Relaxed crystal structures

Sr5CuIr4O18 (P1), relaxed in r2SCAN:
{"group": "P1", "cell": {"a": 8.587, "b": 6.927, "c": 6.959, "alpha": 84.08, "beta": 80.56, "gamma": 78.58}, "sites": [["Cu", "1a", 0.3572, -0.1719, 0.3481], ["Sr", "1a", 0.25, 0.6151, 0.889], ["Sr", "1a", 1.004, 0.2368, 0.625], ["Sr", "1a", 0.5027, 0.1222, 0.7502], ["Sr", "1a", 0.7365, 0.4104, 0.0964], ["Sr", "1a", -0.0284, 0.7727, 0.3543], ["Ir", "1a", 0.1477, 0.178, 0.1648], ["Ir", "1a", 0.3587, 0.3453, 0.3458], ["Ir", "1a", 0.6408, 0.6564, 0.647], ["Ir", "1a", 0.8489, 0.8344, 0.8253], ["O", "1a", 0.1273, 0.4344, 0.286], ["O", "1a", 0.2612, 0.095, 0.4051], ["O", "1a", 0.3623, 0.2564, 0.0751], ["O", "1a", 0.8612, 0.5673, 0.7217], ["O", "1a", 0.7403, 0.9009, 0.5837], ["O", "1a", 0.6271, 0.7745, 0.9084], ["O", "1a", 0.4204, 0.5828, 0.2406], ["O", "1a", 0.2894, 0.3977, 0.6051], ["O", "1a", 0.5619, 0.2194, 0.3729], ["O", "1a", 0.5642, 0.4446, 0.7857], ["O", "1a", 0.7214, 0.5691, 0.4054], ["O", "1a", 0.4344, 0.7938, 0.5976], ["O", "1a", 0.9471, 0.1443, 0.2981], ["O", "1a", 0.2219, 0.9039, 0.123], ["O", "1a", 0.073, 0.284, 0.9398], ["O", "1a", 0.0517, 0.8575, 0.6817], ["O", "1a", 0.7922, 0.0953, 0.8881], ["O", "1a", 0.9344, 0.7042, 0.039]]}

Sr5CuIr4O18 (P1), relaxed in r2SCAN:
{"group": "P1", "cell": {"a": 8.407, "b": 6.976, "c": 7.02, "alpha": 85.04, "beta": 78.59, "gamma": 81.33}, "sites": [["Cu", "1a", 0.8352, 0.8494, 0.3231], ["Sr", "1a", 0.2379, 0.5792, 0.9243], ["Sr", "1a", 0.9893, 0.2508, 0.6152], ["Sr", "1a", 0.4897, 0.1057, 0.7369], ["Sr", "1a", 0.7424, 0.407, 0.1091], ["Sr", "1a", 0.2494, 0.7434, 0.4218], ["Ir", "1a", 0.1323, 0.145, 0.1519], ["Ir", "1a", 0.3559, 0.309, 0.3231], ["Ir", "1a", 0.643, 0.6519, 0.6702], ["Ir", "1a", 0.8484, 0.8423, 0.845], ["O", "1a", 0.1244, 0.4088, 0.2699], ["O", "1a", 0.235, 0.0823, 0.3941], ["O", "1a", 0.357, 0.2164, 0.0609], ["O", "1a", 0.8636, 0.5721, 0.75], ["O", "1a", 0.7531, 0.8979, 0.5928], ["O", "1a", 0.6199, 0.776, 0.9203], ["O", "1a", 0.4353, 0.5309, 0.1965], ["O", "1a", 0.2869, 0.3936, 0.5801], ["O", "1a", 0.5578, 0.1861, 0.3582], ["O", "1a", 0.5731, 0.4231, 0.7707], ["O", "1a", 0.7306, 0.6029, 0.407], ["O", "1a", 0.4338, 0.7757, 0.6446], ["O", "1a", 0.9224, 0.0983, 0.2928], ["O", "1a", 0.1969, 0.8944, 0.0807], ["O", "1a", 0.0629, 0.2759, 0.9375], ["O", "1a", 0.0611, 0.8663, 0.7181], ["O", "1a", 0.7836, 0.0999, 0.8958], ["O", "1a", 0.9057, 0.7397, 0.0803]]}

Sr5CdIr4O18 (C2), relaxed in r2SCAN:
{"group": "C2", "cell": {"a": 9.132, "b": 10.69, "c": 9.255, "beta": 111}, "sites": [["Cd", "2a", 0, 0.2109, 0], ["Sr", "2b", 0, 0.7076, 0.5], ["Sr", "4c", 0.7309, 0.9975, 0.2456], ["Sr", "4c", 0.2282, 0.4212, 0.7472], ["Ir", "4c", 0.4074, 0.1709, 0.0941], ["Ir", "4c", 0.8999, 0.2498, 0.5874], ["O", "2a", 0, 0.5358, 0], ["O", "2b", 0, 0.3843, 0.5], ["O", "4c", 0.8795, 0.7365, 0.8841], ["O", "4c", 0.1157, 0.1838, 0.6202], ["O", "4c", 0.9751, 0.3193, 0.7893], ["O", "4c", 0.8096, 1.1117, 0.6383], ["O", "4c", 0.1494, 0.8116, 0.8255], ["O", "4c", 0.2087, 0.0906, 1.0266], ["O", "4c", 0.513, 0.0836, 0.7186], ["O", "4c", 0.7156, 0.3465, 0.5137]]}

Sr3Ir2O9 (R-3), relaxed in r2SCAN:
{"group": "R-3", "cell": {"a": 9.696, "c": 13.495}, "sites": [["Sr", "18f", 0.3346, -0.0001, 0.2501], ["Ir", "6c", 0, 0, 0.1473], ["Ir", "6c", 0, 0, 0.3532], ["O", "18f", 0.8365, 0.9805, 0.2503], ["O", "18f", 0.9827, 0.1601, 0.4161], ["O", "18f", 0.179, 0.0213, 0.0842]]}

Sr5CaIr4O18 (Pc), relaxed in r2SCAN:
{"group": "Pn", "cell": {"a": 12.147, "b": 9.823, "c": 6.781, "beta": 100.01}, "sites": [["Ca", "2a", 0.5086, 0.3373, 0.3634], ["Sr", "2a", 0.0965, 0.8504, 0.3817], ["Sr", "2a", 0.6727, 0.8086, 0.7329], ["Sr", "2a", 0.7779, 0.6958, 0.2585], ["Sr", "2a", 0.4262, 0.8355, 0.1088], ["Sr", "2a", 0.8508, 0.3578, 0.1044], ["Ir", "2a", 0.1773, 0.9938, 0.8359], ["Ir", "2a", 0.3679, 0.9894, 0.644], ["Ir", "2a", 0.5825, 0.4901, 0.8419], ["Ir", "2a", 0.7756, 0.5019, 0.658], ["O", "2a", 0.2768, 0.8439, 0.7612], ["O", "2a", 0.2086, 0.0546, 0.5579], ["O", "2a", 0.3336, 0.0744, 0.8971], ["O", "2a", 0.5015, 0.9257, 0.7928], ["O", "2a", 0.3672, 0.8758, 0.4278], ["O", "2a", 0.4241, 0.1518, 0.5624], ["O", "2a", 0.0486, 0.8998, 0.729], ["O", "2a", 0.1123, 0.1652, 0.8581], ["O", "2a", 0.1856, 0.9452, 0.0993], ["O", "2a", 0.6817, 0.3483, 0.737], ["O", "2a", 0.6188, 0.574, 0.5897], ["O", "2a", 0.7389, 0.5643, 0.9331], ["O", "2a", 0.4093, 0.578, 0.2753], ["O", "2a", 0.7755, 0.4503, 0.3987], ["O", "2a", 0.839, 0.6751, 0.6347], ["O", "2a", 0.4542, 0.4154, 0.6877], ["O", "2a", 0.5189, 0.6509, 0.9097], ["O", "2a", 0.5809, 0.3845, 0.0678]]}

Sr5CaIr4O18 (P1), relaxed in r2SCAN:
{"group": "P1", "cell": {"a": 6.982, "b": 8.761, "c": 13.841, "alpha": 78.14, "beta": 84.33, "gamma": 77.92}, "sites": [["Sr", "1a", 0, 0, 0], ["Sr", "1a", 0.0032, 0.9861, 0.5031], ["Sr", "1a", 0.2752, 0.0185, 0.2307], ["Sr", "1a", 0.2842, 0.025, 0.7293], ["Sr", "1a", 0.367, 0.5184, 0.186], ["Sr", "1a", 0.378, 0.5126, 0.6869], ["Sr", "1a", 0.5271, 0.2466, 0.4227], ["Sr", "1a", 0.7503, 0.751, 0.3133], ["Sr", "1a", 0.7602, 0.7512, 0.8063], ["Sr", "1a", 0.9097, 0.4972, 0.0479], ["Ca", "1a", 0.4898, 0.2596, 0.9328], ["Ca", "1a", 0.9227, 0.4868, 0.545], ["Ir", "1a", 0.3131, 0.6374, 0.4517], ["Ir", "1a", 0.3144, 0.6399, 0.9481], ["Ir", "1a", 0.4769, 0.853, 0.0313], ["Ir", "1a", 0.4798, 0.8514, 0.532], ["Ir", "1a", 0.7979, 0.1463, 0.2002], ["Ir", "1a", 0.8061, 0.142, 0.7024], ["Ir", "1a", 0.9702, 0.3535, 0.2854], ["Ir", "1a", 0.9756, 0.3578, 0.7791], ["O", "1a", 0.0322, 0.253, 0.1625], ["O", "1a", 0.035, 0.2553, 0.6568], ["O", "1a", 0.0522, 0.6925, 0.4192], ["O", "1a", 0.0615, 0.697, 0.9068], ["O", "1a", 0.2324, 0.7553, 0.0628], ["O", "1a", 0.2332, 0.294, 0.3133], ["O", "1a", 0.24, 0.299, 0.8115], ["O", "1a", 0.2428, 0.7487, 0.568], ["O", "1a", 0.2854, 0.4394, 0.5272], ["O", "1a", 0.2854, 0.4405, 0.0254], ["O", "1a", 0.3299, 0.0533, 0.5389], ["O", "1a", 0.3336, 0.06, 0.0355], ["O", "1a", 0.3721, 0.8555, 0.3984], ["O", "1a", 0.3799, 0.8549, 0.896], ["O", "1a", 0.4396, 0.5574, 0.3449], ["O", "1a", 0.4497, 0.5473, 0.8476], ["O", "1a", 0.5297, 0.7992, 0.1645], ["O", "1a", 0.5413, 0.8, 0.6637], ["O", "1a", 0.5702, 0.628, 0.0114], ["O", "1a", 0.582, 0.6273, 0.5087], ["O", "1a", 0.5874, 0.0672, 0.2658], ["O", "1a", 0.5992, 0.0625, 0.7719], ["O", "1a", 0.6967, 0.9242, 0.4695], ["O", "1a", 0.7024, 0.3642, 0.2329], ["O", "1a", 0.7034, 0.9147, 0.9755], ["O", "1a", 0.7092, 0.3611, 0.7313], ["O", "1a", 0.719, 0.2045, 0.0706], ["O", "1a", 0.7227, 0.1914, 0.575], ["O", "1a", 0.8633, 0.4211, 0.3997], ["O", "1a", 0.8697, 0.4352, 0.8895], ["O", "1a", 0.9186, 0.1319, 0.3322], ["O", "1a", 0.935, 0.1344, 0.8297], ["O", "1a", 0.9497, 0.9469, 0.1884], ["O", "1a", 0.9608, 0.9431, 0.6907], ["O", "1a", 0.9872, 0.5567, 0.2129], ["O", "1a", 0.9886, 0.5568, 0.6995]]}

Sr9Pb3Ir8O36 (R3), relaxed in r2SCAN:
{"group": "R3", "cell": {"a": 9.76, "c": 27.341}, "sites": [["Pb", "9b", 0.6593, -0.0142, 0.1376], ["Sr", "9b", 0.6621, -0.0038, 0.6316], ["Sr", "9b", 0.334, -0.0073, 0.3834], ["Sr", "9b", 0.3281, -0.0058, 0.8816], ["Ir", "3a", 0, 0, 0.0737], ["Ir", "3a", 0, 0, 0.1761], ["Ir", "3a", 0, 0, 0.3222], ["Ir", "3a", 0, 0, 0.4241], ["Ir", "3a", 0, 0, 0.5735], ["Ir", "3a", 0, 0, 0.6751], ["Ir", "3a", 0, 0, 0.826], ["Ir", "3a", 0, 0, 0.9284], ["O", "9b", 0.1632, 0.0257, 0.126], ["O", "9b", 0.1651, 0.0276, 0.6237], ["O", "9b", 0.8357, 0.9698, 0.3734], ["O", "9b", 0.8353, 0.9748, 0.8773], ["O", "9b", 0.0256, 0.8442, 0.2078], ["O", "9b", 0.0225, 0.8448, 0.7064], ["O", "9b", 0.9728, 0.1534, 0.2914], ["O", "9b", 0.9713, 0.152, 0.795], ["O", "9b", 0.8187, 0.9675, 0.0427], ["O", "9b", 0.816, 0.9659, 0.5425], ["O", "9b", 0.1804, 0.0309, 0.4572], ["O", "9b", 0.1797, 0.0257, 0.9596]]}

Sr9Pb3Ir8O36 (R32), relaxed in HSE06:
{"group": "R32", "cell": {"a": 9.829, "c": 32.229}, "sites": [["Sr", "9d", 0.7208, 0, 0], ["Sr", "18f", 0.0007, 0.2931, 0.7507], ["Pb", "9e", 0.7281, 0, 0.5], ["Ir", "6c", 0, 0, 0.0786], ["Ir", "6c", 0, 0, 0.1649], ["Ir", "6c", 0, 0, 0.333], ["Ir", "6c", 0, 0, 0.4197], ["O", "18f", 0.0582, 0.1801, 0.0482], ["O", "18f", 0.063, 0.1804, 0.5491], ["O", "18f", 0.074, 0.9036, 0.3766], ["O", "18f", 0.0755, 0.9051, 0.8779], ["O", "18f", 0.0896, 0.9064, 0.6974], ["O", "18f", 0.0906, 0.9063, 0.1956]]}

NaSr5Ir4O18 (P1), relaxed in r2SCAN:
{"group": "P1", "cell": {"a": 8.807, "b": 6.882, "c": 6.967, "alpha": 84.06, "beta": 78.28, "gamma": 78.67}, "sites": [["Na", "1a", 0.4915, 0.8648, 0.2792], ["Sr", "1a", 0.25, 0.6193, 0.8864], ["Sr", "1a", 1.0316, 0.2342, 0.6381], ["Sr", "1a", 0.522, 0.1392, 0.7387], ["Sr", "1a", 0.7554, 0.4034, 0.1072], ["Sr", "1a", -0.0077, 0.7841, 0.3573], ["Ir", "1a", 0.147, 0.1853, 0.1604], ["Ir", "1a", 0.366, 0.3383, 0.3304], ["Ir", "1a", 0.6416, 0.6711, 0.6694], ["Ir", "1a", 0.8569, 0.8373, 0.8334], ["O", "1a", 0.1426, 0.4437, 0.2873], ["O", "1a", 0.2617, 0.0978, 0.3833], ["O", "1a", 0.3626, 0.2516, 0.061], ["O", "1a", 0.8593, 0.568, 0.7287], ["O", "1a", 0.7541, 0.9047, 0.5939], ["O", "1a", 0.6374, 0.7891, 0.9293], ["O", "1a", 0.4361, 0.5611, 0.2203], ["O", "1a", 0.3096, 0.3841, 0.595], ["O", "1a", 0.5624, 0.1913, 0.349], ["O", "1a", 0.5597, 0.4632, 0.8073], ["O", "1a", 0.6971, 0.5967, 0.4181], ["O", "1a", 0.4449, 0.8205, 0.6521], ["O", "1a", 0.9498, 0.1626, 0.3149], ["O", "1a", 0.1903, 0.932, 0.0746], ["O", "1a", 0.0687, 0.3256, 0.9509], ["O", "1a", 0.0583, 0.8516, 0.6842], ["O", "1a", 0.8074, 0.1027, 0.8904], ["O", "1a", 0.9269, 0.7161, 0.054]]}

Sr5PbIr4O18 (P1), relaxed in r2SCAN:
{"group": "P1", "cell": {"a": 7.006, "b": 8.755, "c": 14.032, "alpha": 77.92, "beta": 84.23, "gamma": 78.18}, "sites": [["Pb", "1a", 0.5166, 0.9367, 0.1677], ["Pb", "1a", 0.0247, 0.6637, 0.7353], ["Sr", "1a", 0.564, 0.9303, 0.6482], ["Sr", "1a", 0.0239, 0.6788, 0.2273], ["Sr", "1a", 0.3005, 0.6953, 0.4642], ["Sr", "1a", 0.3148, 0.6961, 0.9573], ["Sr", "1a", 0.9318, 0.1702, 0.2752], ["Sr", "1a", 0.9495, 0.165, 0.7723], ["Sr", "1a", 0.3966, 0.1995, 0.4131], ["Sr", "1a", 0.4102, 0.1925, 0.9131], ["Sr", "1a", 0.7919, 0.429, 0.0317], ["Sr", "1a", 0.785, 0.4338, 0.5374], ["Ir", "1a", 0.0081, 0.0365, 0.0089], ["Ir", "1a", 0.0002, 0.0406, 0.5099], ["Ir", "1a", 0.3336, 0.3328, 0.1758], ["Ir", "1a", 0.3502, 0.3197, 0.675], ["Ir", "1a", 0.4987, 0.5399, 0.2607], ["Ir", "1a", 0.5135, 0.5311, 0.7585], ["Ir", "1a", 0.8311, 0.8298, 0.4284], ["Ir", "1a", 0.843, 0.8256, 0.9274], ["O", "1a", 0.0764, 0.388, 0.1419], ["O", "1a", 0.0948, 0.3788, 0.6376], ["O", "1a", 0.3138, 0.1271, 0.2496], ["O", "1a", 0.3256, 0.1211, 0.7512], ["O", "1a", 0.4595, 0.2537, 0.0704], ["O", "1a", 0.4751, 0.2407, 0.5693], ["O", "1a", 0.9789, 0.6294, 0.4173], ["O", "1a", 0.9945, 0.6251, 0.9116], ["O", "1a", 0.7668, 0.8932, 0.2982], ["O", "1a", 0.7792, 0.8812, 0.7967], ["O", "1a", 0.6145, 0.7547, 0.4887], ["O", "1a", 0.6332, 0.7395, 0.9843], ["O", "1a", 0.3908, 0.5515, 0.1284], ["O", "1a", 0.4163, 0.5363, 0.625], ["O", "1a", 0.2605, 0.4369, 0.2936], ["O", "1a", 0.2727, 0.4317, 0.7903], ["O", "1a", 0.5954, 0.32, 0.2335], ["O", "1a", 0.6086, 0.3075, 0.7361], ["O", "1a", 0.5608, 0.4827, 0.3904], ["O", "1a", 0.573, 0.4747, 0.8892], ["O", "1a", 0.7129, 0.6177, 0.2014], ["O", "1a", 0.7366, 0.6001, 0.6965], ["O", "1a", 0.3516, 0.745, 0.2698], ["O", "1a", 0.3723, 0.7336, 0.7669], ["O", "1a", 0.896, 0.1176, 0.1158], ["O", "1a", 0.8797, 0.118, 0.6167], ["O", "1a", 0.2695, 0.9752, 0.0411], ["O", "1a", 0.2592, 0.9824, 0.5426], ["O", "1a", 0.0204, 0.2409, 0.4344], ["O", "1a", 0.0303, 0.237, 0.9337], ["O", "1a", 0.0694, 0.9332, 0.3929], ["O", "1a", 0.0792, 0.9311, 0.8911], ["O", "1a", 0.7357, 0.0508, 0.4545], ["O", "1a", 0.7479, 0.0462, 0.9526], ["O", "1a", 0.9572, 0.8145, 0.0565], ["O", "1a", 0.9413, 0.8206, 0.5598]]}

Sr9Ag3Ir8O36 (R3), relaxed in r2SCAN:
{"group": "R3", "cell": {"a": 9.619, "c": 31.386}, "sites": [["Ag", "9b", 0.6263, -0.0448, 0.1662], ["Sr", "9b", 0.6196, -0.0789, 0.658], ["Sr", "9b", 0.3291, -0.0654, 0.4209], ["Sr", "9b", 0.3429, -0.0686, 0.9157], ["Ir", "3a", 0, 0, 0.0844], ["Ir", "3a", 0, 0, 0.1718], ["Ir", "3a", 0, 0, 0.3334], ["Ir", "3a", 0, 0, 0.4241], ["Ir", "3a", 0, 0, 0.5699], ["Ir", "3a", 0, 0, 0.6616], ["Ir", "3a", 0, 0, 0.8323], ["Ir", "3a", 0, 0, 0.9209], ["O", "9b", 0.1226, -0.0465, 0.129], ["O", "9b", 0.1025, -0.0683, 0.6153], ["O", "9b", 0.9536, 1.119, 0.3789], ["O", "9b", 0.9319, 1.105, 0.8764], ["O", "9b", -0.0246, 0.8226, 0.2042], ["O", "9b", -0.0742, 0.8132, 0.693], ["O", "9b", 0.8295, -0.023, 0.2997], ["O", "9b", 1.1485, 0.1769, 0.7995], ["O", "9b", 0.8942, 1.0852, 0.0546], ["O", "9b", 0.9137, 1.1043, 0.5398], ["O", "9b", 0.0841, -0.1067, 0.4543], ["O", "9b", 0.1396, -0.0373, 0.9549]]}

Sr9Bi3Ir8O36 (R3), relaxed in r2SCAN:
{"group": "R3", "cell": {"a": 9.609, "c": 32.344}, "sites": [["Bi", "9b", 0.7384, 0.0049, 0.1496], ["Sr", "9b", 0.7288, -0.0083, 0.6529], ["Sr", "9b", 0.2809, 0.0206, 0.3969], ["Sr", "9b", 0.2932, -0.0076, 0.8993], ["Ir", "3a", 0, 0, 0.0745], ["Ir", "3a", 0, 0, 0.237], ["Ir", "3a", 0, 0, 0.3236], ["Ir", "3a", 0, 0, 0.4899], ["Ir", "3a", 0, 0, 0.5748], ["Ir", "3a", 0, 0, 0.7292], ["Ir", "3a", 0, 0, 0.8141], ["Ir", "3a", 0, 0, 0.9872], ["O", "9b", 0.1773, 0.0386, 0.1104], ["O", "9b", 0.1795, 0.0451, 0.6063], ["O", "9b", 0.8259, 0.967, 0.3573], ["O", "9b", 0.8051, 0.9107, 0.846], ["O", "9b", 0.0835, 0.8915, 0.2022], ["O", "9b", 0.146, 0.9699, 0.6979], ["O", "9b", 0.9313, 0.1038, 0.2803], ["O", "9b", 0.8963, 0.0712, 0.7725], ["O", "9b", 0.8298, 0.9478, 0.0314], ["O", "9b", 0.8236, 0.9284, 0.5315], ["O", "9b", 0.1909, 0.0904, 0.4592], ["O", "9b", 0.1869, 0.0754, 0.9567]]}
